Relaxed point defects in BiAlS3 (Pm)

Each is one defect in a periodic cell, named by the atoms that it adds and removes. Nearby atoms may have rearranged, and its site needn't be the most stable one. Unless it was free, the lattice is the bulk crystal's, which may come from another functional.

One S vacancy (Al10Bi10S29, charge +2), loosely relaxed in r2SCAN+rVV10:
49
Lattice="-6.2034 7.6209 -0.0114 -0.5372 0 10.0224 12.4068 3.8105 0.0227" pbc="T T T"
Bi 6.161 3.816 0.047
Bi 6.156 7.623 0.012
Bi -0.048 7.655 0.038
Bi -0.018 3.858 0.076
Bi 6.194 11.396 0.138
Al 9.587 5.711 1.076
Al 3.322 1.91 1.204
Al -2.857 5.742 1.166
Al 3.353 5.71 1.163
Al 3.346 9.495 1.18
S 7.404 5.703 1.535
S 1.163 5.769 1.602
S 1.163 9.534 1.607
S 1.146 1.928 1.684
S 7.372 9.494 1.66
S -1.865 3.805 2.016
S 4.334 3.811 2.05
S -1.866 7.633 2.046
S 4.35 7.599 2.048
S 10.536 3.819 2.053
S 6.991 3.809 4.739
S 0.789 3.816 4.789
S -5.427 7.64 4.817
S 0.787 7.603 4.757
S 6.955 7.633 4.778
Al -0.366 1.922 4.942
S 3.809 1.901 5.246
S 9.899 5.742 5.195
S -2.445 5.742 5.261
S 3.776 5.683 5.273
S 3.76 9.503 5.25
Al -0.236 5.736 5.649
Al 5.997 5.699 5.621
Al -0.201 9.526 5.587
Al 5.937 9.502 5.669
Bi 8.743 3.779 6.825
Bi 2.709 3.879 6.817
Bi -3.496 7.562 6.806
Bi 8.675 7.598 6.902
Bi 2.51 7.652 6.86
S 0.612 5.647 7.713
S 6.802 5.699 7.717
S 0.601 9.527 7.695
S 6.83 9.559 7.725
S 3.514 1.9 9.093
S -2.502 5.709 9.116
S 3.692 5.713 9.106
S 10.005 5.723 9.059
S 3.708 9.554 9.145

One S vacancy (Al10Bi10S29), loosely relaxed in r2SCAN+rVV10:
49
Lattice="-6.2034 7.6209 -0.0114 -0.5372 0 10.0224 12.4068 3.8105 0.0227" pbc="T T T"
Bi -0.038 3.862 0.046
Bi 6.187 11.379 0.113
Al 9.595 5.708 1.121
Al 3.358 1.906 1.19
Al -2.842 5.722 1.185
Al 3.368 5.713 1.189
Al 3.345 9.499 1.183
S 7.408 5.694 1.523
S 1.182 1.921 1.604
S 1.172 5.761 1.583
S 1.158 9.545 1.551
S 7.382 9.474 1.629
S -1.848 3.798 2.04
S 4.36 3.805 2.033
S -1.846 7.626 2.034
S 10.539 3.804 2.07
S 4.357 7.613 2.059
S 0.752 3.881 4.623
S -5.472 7.591 4.645
S 0.751 7.641 4.748
S 7 3.838 4.786
S 6.984 7.616 4.79
S 3.803 1.922 5.185
S -2.463 5.747 5.215
S 3.796 5.678 5.26
S 3.772 9.51 5.268
S 10.124 5.734 5.441
Al -0.06 1.936 5.554
Al -0.279 5.737 5.589
Al 5.96 9.512 5.629
Al 5.987 1.933 5.653
Al 5.969 5.72 5.678
Bi -3.796 7.816 6.738
Bi 2.348 3.574 6.781
Bi 2.563 7.51 6.758
Bi 8.775 7.707 6.838
Bi 8.761 3.787 6.866
S 0.544 5.656 7.671
S 0.586 9.524 7.728
S 6.779 9.593 7.711
S 6.821 5.724 7.757
S 3.62 1.888 9.108
S -2.519 5.714 9.136
S 3.673 5.717 9.128
S 9.995 5.71 9.102
S 3.698 9.538 9.149
Bi 5.62 3.824 9.96
Bi -0.584 7.648 9.986
Bi 5.608 7.592 9.998

One S vacancy (Al10Bi10S29, charge -2), loosely relaxed in r2SCAN+rVV10:
49
Lattice="-6.2034 7.6209 -0.0114 -0.5372 0 10.0224 12.4068 3.8105 0.0227" pbc="T T T"
Bi -0.167 3.44 0.04
Bi 6.179 3.801 0.022
Bi 6.142 7.82 0.058
Bi 0.926 0.533 0.186
Al 3.336 1.658 0.92
Al 3.346 5.673 1.12
Al 3.37 9.618 1.135
Al 9.477 5.614 1.201
Al -2.831 5.658 1.196
S 1.167 9.482 1.517
S 1.186 5.578 1.553
S 7.275 5.744 1.582
S 7.415 9.607 1.732
S 4.209 3.655 1.905
S -1.767 7.548 2.02
S 4.288 7.626 2.007
S -1.915 3.711 2.069
S 10.386 3.818 2.167
S 6.973 3.82 4.711
S 0.775 7.631 4.725
S 6.946 7.634 4.726
S 0.749 3.818 4.752
S -5.473 7.673 4.758
S 3.761 5.736 5.202
S 3.782 1.896 5.259
S -2.422 5.74 5.328
S 9.966 5.762 5.319
S 3.766 9.544 5.261
Al 5.954 5.724 5.542
Al -0.264 1.927 5.649
Al -0.221 5.756 5.628
Al -0.221 9.536 5.559
Al 5.961 9.529 5.587
Bi 2.591 3.848 6.793
Bi 8.755 3.828 6.853
Bi -3.661 7.603 6.888
Bi 2.549 7.682 6.892
Bi 8.661 7.61 6.963
S 6.721 5.707 7.644
S 0.617 9.524 7.642
S 0.595 1.998 7.73
S 0.626 5.732 7.691
S 6.765 9.537 7.676
S 3.863 1.863 8.968
S 3.732 5.739 9.101
S -2.608 5.769 9.109
S 9.621 5.825 9.083
S 3.658 9.527 9.074
Bi -0.495 7.459 10.019

One S vacancy (Al10Bi10S29, charge -4), loosely relaxed in r2SCAN+rVV10:
49
Lattice="-6.2034 7.6209 -0.0114 -0.5372 0 10.0224 12.4068 3.8105 0.0227" pbc="T T T"
Bi 0.299 0.237 0.028
Bi 0.84 3.309 0.169
Al 3.311 2.078 0.882
Al 9.598 5.756 1.123
Al -2.823 5.615 1.241
Al 3.417 5.773 1.229
Al 3.331 9.615 1.172
S 7.368 5.818 1.519
S 1.133 9.504 1.506
S 7.375 9.612 1.604
S 1.245 5.73 1.678
S -1.972 7.723 1.892
S 4.42 3.834 2.018
S 10.355 3.855 2.114
S 4.339 7.709 2.077
S -2.024 3.763 2.2
S 0.759 3.806 4.682
S 6.961 3.81 4.687
S -5.531 7.633 4.679
S 0.737 7.618 4.707
S 6.97 7.609 4.661
S 3.774 5.734 5.15
S 3.786 1.79 5.231
S 9.946 5.68 5.246
S -2.414 5.783 5.331
S 3.756 9.541 5.278
Al -0.261 1.861 5.497
Al 5.948 1.929 5.549
Al 5.965 5.7 5.511
Al 5.961 9.545 5.491
Al -0.259 5.722 5.636
Bi 2.67 3.678 6.598
Bi 8.842 7.669 6.738
Bi 2.507 7.634 6.828
Bi 8.722 3.882 6.962
S 0.452 2.109 7.633
S 6.68 5.676 7.623
S 6.651 9.279 7.624
S 0.596 9.494 7.625
S 0.632 5.72 7.68
Bi -4.029 7.522 8.046
S 3.911 1.943 8.972
S 9.726 5.65 9.019
S 3.552 9.465 9.097
S -2.491 5.557 9.189
S 3.704 5.753 9.158
Bi 5.715 3.947 10.029
Bi -0.533 7.481 10.014
Bi 5.557 7.786 9.999

One S vacancy (Al10Bi10S29, charge -3, atomic moments summing to 0.6 μB), loosely relaxed in r2SCAN+rVV10:
49
Lattice="-6.2034 7.6209 -0.0114 -0.5372 0 10.0224 12.4068 3.8105 0.0227" pbc="T T T"
Al -2.896 5.696 1.017
Al 3.428 1.844 1.149
Al 9.487 5.63 1.113
Al 3.385 5.723 1.089
Al 3.316 9.614 1.085
S 7.355 9.755 1.38
S 1.215 5.602 1.466
S 7.292 5.818 1.463
S 1.114 9.468 1.464
Bi 0.872 1.43 1.929
S -1.976 3.786 1.905
S -1.755 7.501 1.943
S 4.397 3.825 1.978
S 4.294 7.675 1.958
S 10.18 3.806 2.186
S 0.748 3.775 4.729
S 6.969 3.765 4.679
S 0.759 7.596 4.691
S 6.964 7.567 4.681
S -5.432 7.558 4.809
S 3.773 5.687 5.229
S 3.763 1.829 5.267
S -2.43 5.701 5.295
S 9.995 5.684 5.286
S 3.783 9.476 5.256
Al 5.97 5.666 5.522
Al -0.245 9.5 5.535
Al -0.229 1.863 5.623
Al -0.238 5.71 5.577
Al 5.972 9.425 5.584
Bi 2.55 3.752 6.827
Bi 8.765 3.765 6.853
Bi 8.739 7.55 6.922
Bi 2.538 7.601 6.867
Bi -3.687 7.522 6.996
S 0.614 5.673 7.641
S 6.765 5.665 7.617
S 0.567 9.486 7.62
S 0.602 1.882 7.693
S 6.773 9.448 7.672
S 3.698 5.693 9.042
S 9.749 5.69 9.033
S -2.558 5.751 8.967
S 3.584 9.526 9.02
S 3.738 1.888 9.077
Bi -0.605 3.434 9.944
Bi 5.649 3.864 9.992
Bi -0.501 7.488 9.966
Bi 5.621 7.905 9.994

One S vacancy (Al10Bi10S29, charge -1, atomic moments summing to 0.7 μB), relaxed in r2SCAN+rVV10:
49
Lattice="-6.2034 7.6209 -0.0114 -0.5372 0 10.0224 12.4068 3.8105 0.0227" pbc="T T T"
Bi 6.134 3.799 0.032
Bi 0.012 7.579 0.022
Bi 0.608 0.437 0.224
Al 3.199 1.699 0.96
Al 3.33 5.698 1.14
Al 3.413 9.599 1.124
Al -2.807 5.67 1.208
Al 9.531 5.652 1.161
S 1.208 9.536 1.549
S 1.156 5.665 1.575
S 7.332 5.717 1.561
S 7.425 9.576 1.663
S 4.149 3.671 1.933
S -1.843 7.605 2.028
S 4.32 7.626 2.015
S -1.87 3.733 2.062
S 10.555 3.846 2.078
S 0.754 3.803 4.75
S 6.967 3.812 4.741
S -5.47 7.642 4.739
S 0.764 7.622 4.748
S 6.949 7.622 4.745
S 3.78 1.908 5.231
S 3.762 5.731 5.235
S -2.419 5.709 5.269
S 9.967 5.728 5.284
S 3.772 9.528 5.271
Al -0.261 1.907 5.639
Al -0.228 5.73 5.628
Al 5.954 5.713 5.593
Al -0.23 9.526 5.591
Al 5.968 9.517 5.625
Bi 2.572 3.826 6.793
Bi 8.762 3.817 6.845
Bi -3.644 7.619 6.796
Bi 8.691 7.604 6.904
Bi 2.544 7.663 6.89
S 0.6 1.927 7.713
S 0.602 5.702 7.708
S 6.751 5.703 7.687
S 0.589 9.521 7.682
S 6.815 9.537 7.702
S 3.758 1.842 9.011
S -2.52 5.706 9.137
S 3.706 5.738 9.112
S 9.784 5.804 9.078
S 3.686 9.517 9.065
Bi -0.67 3.671 10.014
Bi 5.6 7.753 10.025

One S vacancy (Al10Bi10S29, charge +1, atomic moments summing to 0.6 μB), relaxed in r2SCAN+rVV10:
49
Lattice="-6.2034 7.6209 -0.0114 -0.5372 0 10.0224 12.4068 3.8105 0.0227" pbc="T T T"
Al 3.185 2.432 0.933
Al -3.06 5.155 1.003
Al 9.59 5.589 1.211
Al 3.368 5.794 1.231
Al 3.385 9.545 1.227
S 1.202 1.897 1.59
S 1.178 5.704 1.627
S 7.402 5.724 1.557
S 7.363 9.53 1.65
S 1.192 9.575 1.634
S -1.835 3.663 2.1
S 10.643 3.774 2.095
S 4.385 3.905 2.088
S 4.368 7.652 2.094
S 0.748 3.793 4.731
S 6.944 3.837 4.731
S 0.734 7.611 4.749
S -5.462 7.613 4.763
S 6.957 7.632 4.776
S 3.747 1.881 5.169
S -2.446 5.722 5.202
S 3.759 5.738 5.25
S 9.967 5.727 5.239
S 3.756 9.505 5.261
Al -0.255 1.903 5.631
Al 5.936 1.917 5.576
Al -0.26 5.693 5.6
Al 5.949 5.727 5.643
Al 5.946 9.521 5.663
Bi 2.549 3.788 6.761
Bi 8.73 3.818 6.777
Bi -3.663 7.62 6.779
Bi 2.518 7.617 6.81
Bi 8.741 7.625 6.803
S 0.562 9.581 7.646
S 0.593 1.898 7.71
S 0.567 5.633 7.687
S 6.786 5.723 7.724
S 6.796 9.518 7.741
S 3.671 9.556 9.148
S 3.734 1.877 9.179
S 3.669 5.729 9.157
S 9.913 5.677 9.15
S -2.507 5.764 9.264
Bi 0.122 7.645 9.897
Bi 5.648 3.828 9.994
Bi 11.854 3.808 9.972
Bi -0.643 3.853 9.977
Bi 5.556 7.626 10.002

One S vacancy (Al10Bi10S29, charge +2), relaxed in HSE06:
49
Lattice="-6.2034 7.6209 -0.0114 -0.5372 0 10.0224 12.4068 3.8105 0.0227" pbc="T T T"
Bi 6.139 7.628 0.013
Bi -0.068 7.662 0.047
Bi 6.145 3.822 0.057
Bi -0.052 3.871 0.081
Bi 6.166 11.391 0.146
Al 9.587 5.712 1.046
Al -2.863 5.741 1.127
Al 3.345 5.711 1.128
Al 3.342 9.499 1.141
Al 3.32 1.912 1.17
S 7.406 5.702 1.506
S 1.143 1.933 1.634
S 1.157 5.778 1.569
S 1.164 9.538 1.58
S 7.37 9.491 1.619
S -1.88 3.809 1.989
S 4.327 3.816 2.022
S 10.523 3.818 2.025
S -1.876 7.631 2.018
S 4.341 7.601 2.008
S 0.783 3.805 4.826
S 6.99 3.807 4.768
S 0.786 7.599 4.787
S 6.947 7.634 4.808
S -5.43 7.641 4.852
Al -0.38 1.916 4.98
S 9.888 5.741 5.207
S 3.816 1.9 5.29
S -2.433 5.735 5.281
S 3.784 5.684 5.298
S 3.762 9.501 5.282
Al -0.197 9.524 5.619
Al -0.23 5.733 5.685
Al 6.002 5.696 5.653
Al 5.933 9.502 5.707
Bi 8.744 3.776 6.815
Bi 2.706 3.894 6.822
Bi -3.491 7.547 6.804
Bi 8.66 7.593 6.903
Bi 2.496 7.657 6.865
S 0.636 5.653 7.732
S 6.828 5.694 7.731
S 0.632 9.53 7.706
S 6.854 9.546 7.742
S 10.019 5.721 9.048
S 3.539 1.9 9.083
S -2.485 5.713 9.098
S 3.712 5.715 9.094
S 3.727 9.549 9.125

One S vacancy (Al10Bi10S29, charge +1, atomic moments summing to 0.5 μB), loosely relaxed in HSE06:
49
Lattice="-6.2034 7.6209 -0.0114 -0.5372 0 10.0224 12.4068 3.8105 0.0227" pbc="T T T"
Bi -0.07 7.643 0.004
Bi -0.06 3.879 0.058
Bi 6.162 11.379 0.125
Al 3.343 1.91 1.146
Al -2.853 5.734 1.127
Al 3.353 5.71 1.139
Al 9.583 5.711 1.079
Al 3.338 9.502 1.144
S 7.401 5.705 1.513
S 1.154 9.537 1.542
S 1.167 1.928 1.574
S 1.166 5.762 1.568
S 7.378 9.484 1.606
S -1.871 3.81 2
S 4.34 3.807 2.01
S 10.527 3.81 2.038
S -1.864 7.632 2.005
S 4.338 7.608 2.024
S 0.762 3.866 4.692
S -5.448 7.608 4.732
S 7.005 3.829 4.799
S 0.773 7.623 4.775
S 6.96 7.615 4.827
S 3.82 1.91 5.209
S 3.776 5.651 5.321
S -2.458 5.759 5.283
S 3.767 9.5 5.298
Al -0.192 1.937 5.386
S 10.035 5.743 5.379
Al -0.257 5.75 5.649
Al -0.2 9.543 5.635
Al 5.978 5.698 5.697
Al 5.946 9.504 5.685
Bi -3.65 7.684 6.734
Bi 2.51 3.717 6.751
Bi 2.516 7.576 6.825
Bi 8.748 3.773 6.861
Bi 8.702 7.647 6.9
S 0.607 5.645 7.695
S 0.618 9.518 7.717
S 6.831 9.588 7.728
S 6.839 5.71 7.759
S 3.632 1.901 9.083
S -2.499 5.722 9.096
S 3.696 5.713 9.103
S 10.008 5.718 9.08
S 3.715 9.536 9.128
Bi 5.598 3.831 10.02
Bi 5.588 7.601 10.033

One S vacancy (Al10Bi10S29), relaxed in HSE06:
49
Lattice="-6.2034 7.6209 -0.0114 -0.5372 0 10.0224 12.4068 3.8105 0.0227" pbc="T T T"
Bi -0.068 3.877 0.054
Bi 6.156 11.372 0.121
Al 9.593 5.71 1.092
Al 3.342 9.501 1.144
Al 3.36 1.907 1.155
Al -2.846 5.724 1.15
Al 3.362 5.715 1.155
S 7.408 5.696 1.492
S 1.16 9.544 1.521
S 1.185 1.921 1.555
S 1.168 5.768 1.556
S 7.383 9.475 1.599
S -1.859 3.803 2.017
S 4.353 3.808 2.002
S 10.527 3.804 2.043
S -1.85 7.626 2.005
S 4.349 7.615 2.023
S 0.747 3.882 4.641
S -5.48 7.59 4.668
S 6.992 3.837 4.823
S 0.743 7.632 4.781
S 6.982 7.627 4.827
S 3.807 1.916 5.212
S -2.457 5.744 5.248
S 3.8 5.681 5.289
S 3.772 9.509 5.302
S 10.129 5.731 5.468
Al -0.065 1.938 5.555
Al -0.28 5.729 5.632
Al 5.968 5.726 5.712
Al 5.955 9.515 5.673
Al -0.214 9.55 5.679
Bi -3.798 7.815 6.724
Bi 2.332 3.555 6.774
Bi 2.563 7.499 6.751
Bi 8.772 7.708 6.838
Bi 8.748 3.784 6.874
S 0.572 5.644 7.691
S 0.605 9.526 7.747
S 6.808 9.593 7.731
S 6.84 5.721 7.77
S 3.636 1.887 9.089
S -2.498 5.719 9.122
S 3.695 5.718 9.116
S 10.013 5.711 9.095
S 3.72 9.537 9.131
Bi 5.603 3.829 9.966
Bi 5.589 7.596 9.999
Bi -0.599 7.654 9.991

One S vacancy (Al10Bi10S29, charge -1, atomic moments summing to 0.6 μB), relaxed in HSE06:
49
Lattice="-6.2034 7.6209 -0.0114 -0.5372 0 10.0224 12.4068 3.8105 0.0227" pbc="T T T"
Bi -0.066 3.91 0.018
Al 3.373 5.746 1.142
Al 9.643 5.659 1.094
Al 3.379 9.569 1.142
Al 3.378 1.924 1.173
Al -2.824 5.708 1.154
S 1.2 1.92 1.548
S 7.442 5.732 1.456
S 1.179 5.783 1.534
S 7.405 9.538 1.528
S 1.177 9.553 1.49
S -1.833 3.786 2.006
S 4.361 3.842 2.011
S -1.829 7.629 1.994
S 4.343 7.644 2.017
S 10.528 3.811 2.06
S 0.737 3.802 4.726
S 6.984 3.782 4.81
S -5.487 7.52 4.784
S 0.735 7.582 4.803
S 6.974 7.562 4.775
S 3.786 1.825 5.283
S 3.809 5.699 5.287
S -2.456 5.779 5.274
S 3.739 9.454 5.279
S 10.082 5.697 5.375
Al -0.132 1.846 5.572
Al 5.925 9.428 5.643
Al -0.313 5.689 5.675
Al 5.996 5.671 5.705
Al -0.25 9.501 5.669
Bi 2.549 3.678 6.669
Bi -3.584 3.965 6.729
Bi 8.762 3.813 6.845
Bi 2.514 7.575 6.818
Bi -4.262 8.065 7.212
S 0.587 5.626 7.716
S 6.727 9.341 7.721
S 0.613 9.502 7.731
S 6.843 5.645 7.764
S 3.637 1.922 9.103
S -2.491 5.714 9.121
S 3.707 5.733 9.105
S 10.049 5.703 9.071
S 3.715 9.545 9.102
Bi -0.405 0.059 9.945
Bi 5.647 3.892 9.992
Bi -0.599 7.679 9.958
Bi 5.581 7.683 9.964

One S vacancy (Al10Bi10S29, charge -2), loosely relaxed in HSE06:
49
Lattice="-6.2034 7.6209 -0.0114 -0.5372 0 10.0224 12.4068 3.8105 0.0227" pbc="T T T"
Al 9.644 5.613 1.14
Al 3.375 5.762 1.136
Al 3.399 1.932 1.213
Al -2.811 5.68 1.15
Al 3.351 9.583 1.18
S 1.212 1.901 1.531
S 7.437 5.748 1.461
S 1.176 5.776 1.492
S 1.136 9.531 1.471
S 7.433 9.555 1.516
S -1.814 3.763 1.995
S 4.371 3.872 2.022
S -1.806 7.608 1.97
S 4.296 7.65 2.055
S 10.438 3.788 2.164
S 0.725 3.774 4.704
S 7.064 3.826 4.778
S 0.78 7.551 4.777
S 6.994 7.599 4.775
S -5.523 7.531 4.935
S 3.902 1.876 5.013
S 3.854 5.726 5.263
S -2.426 5.806 5.303
S 3.728 9.436 5.293
S 10.048 5.726 5.377
Al -0.178 1.868 5.623
Al -0.197 9.523 5.562
Al -0.283 5.677 5.683
Al 6.032 5.692 5.684
Al 5.902 9.419 5.697
Bi 2.645 3.53 6.528
Bi -3.581 4.001 6.741
Bi 2.526 7.536 6.819
Bi 8.761 3.813 6.856
Bi -4.47 8.23 7.484
S 0.623 5.58 7.71
S 0.58 9.504 7.662
S 6.854 5.634 7.753
S 6.663 9.231 7.775
S 3.646 1.951 9.137
S -2.482 5.69 9.113
S 3.717 5.737 9.105
S 10.03 5.685 9.099
S 3.643 9.511 9.122
Bi -0.377 0.088 9.861
Bi -0.605 7.672 9.908
Bi -0.593 3.895 10.001
Bi 5.651 3.924 9.999
Bi 5.546 7.723 9.978

One S vacancy (Al10Bi10S29, charge -3, atomic moments summing to 0.7 μB), loosely relaxed in HSE06:
49
Lattice="-6.2034 7.6209 -0.0114 -0.5372 0 10.0224 12.4068 3.8105 0.0227" pbc="T T T"
Bi 0.076 0.141 0.013
Al -2.777 5.682 1.137
Al 3.41 5.759 1.14
Al 3.441 1.941 1.217
Al 9.598 5.678 1.178
Al 3.366 9.599 1.17
S 1.215 5.757 1.475
S 7.407 5.823 1.487
S 1.162 9.5 1.476
S 7.462 9.521 1.486
S 1.262 1.972 1.597
S -1.779 3.787 2.005
S 4.405 3.876 2.046
S -1.788 7.606 1.963
S 4.341 7.667 2.011
S 10.326 3.828 2.217
S -5.61 7.473 4.505
S 7.005 7.58 4.737
S 0.712 3.676 4.808
S 7.021 3.797 4.804
S 0.766 7.532 4.811
S 3.867 1.816 5.141
S 3.851 5.72 5.259
S 9.999 5.712 5.316
S -2.399 5.806 5.295
S 3.732 9.443 5.279
Al 5.95 9.49 5.545
Al -0.214 1.653 5.58
Al -0.223 9.498 5.635
Al -0.265 5.614 5.703
Al 6.021 5.706 5.674
Bi 2.603 3.461 6.667
Bi -3.599 4.028 6.712
Bi 8.788 3.842 6.816
Bi 2.576 7.523 6.781
Bi 1.424 0.692 7.653
S 0.635 5.609 7.738
S 6.857 5.658 7.736
S 6.677 9.329 7.658
S 0.614 9.497 7.704
S -2.458 5.683 9.101
S 3.745 5.717 9.109
S 9.982 5.715 9.144
S 3.695 9.57 9.129
S 3.774 1.986 9.175
Bi -0.576 7.668 9.875
Bi 5.589 7.717 9.922
Bi -0.556 3.878 9.962
Bi 5.666 3.883 10.008

One S vacancy (Al10Bi10S29, charge -4), relaxed in HSE06:
49
Lattice="-6.2034 7.6209 -0.0114 -0.5372 0 10.0224 12.4068 3.8105 0.0227" pbc="T T T"
Al 3.434 5.736 1.118
Al 9.726 5.712 1.111
Al 3.366 9.625 1.143
Al 3.389 1.88 1.213
Al -2.804 5.572 1.158
S 7.457 5.703 1.347
S 1.252 5.659 1.39
S 1.158 9.507 1.423
S 1.196 1.941 1.513
S 7.407 9.587 1.47
S 4.406 3.817 1.984
S -1.848 7.565 2.005
S 4.325 7.662 2.024
S 10.385 3.825 2.148
S -2.032 3.751 2.165
S 0.757 7.646 4.749
S 7.015 7.585 4.75
S 7.033 3.847 4.811
S 0.697 3.884 4.868
S -5.489 7.565 4.856
S 3.757 9.499 5.239
S 3.809 1.917 5.317
S -2.505 5.839 5.316
S 3.834 5.664 5.353
S 10.107 5.709 5.434
Al -0.113 1.9 5.592
Al -0.352 5.807 5.635
Al 5.932 9.435 5.596
Al 5.913 1.96 5.658
Al 5.999 5.716 5.689
Bi 2.599 7.524 6.711
Bi -3.545 3.965 6.768
Bi 8.746 3.802 6.91
Bi 2.158 3.428 7.204
Bi -4.253 7.926 7.445
S 0.454 5.951 7.705
S 6.653 9.234 7.691
S 0.598 9.561 7.707
S 6.877 5.676 7.751
S 10.119 5.722 9.037
S 3.603 1.872 9.123
S 3.731 5.733 9.08
S -2.634 5.777 9.079
S 3.662 9.507 9.095
Bi -0.059 3.732 9.63
Bi -0.267 0.091 9.797
Bi 5.695 3.857 9.933
Bi -0.658 7.522 9.901
Bi 5.552 7.713 9.986
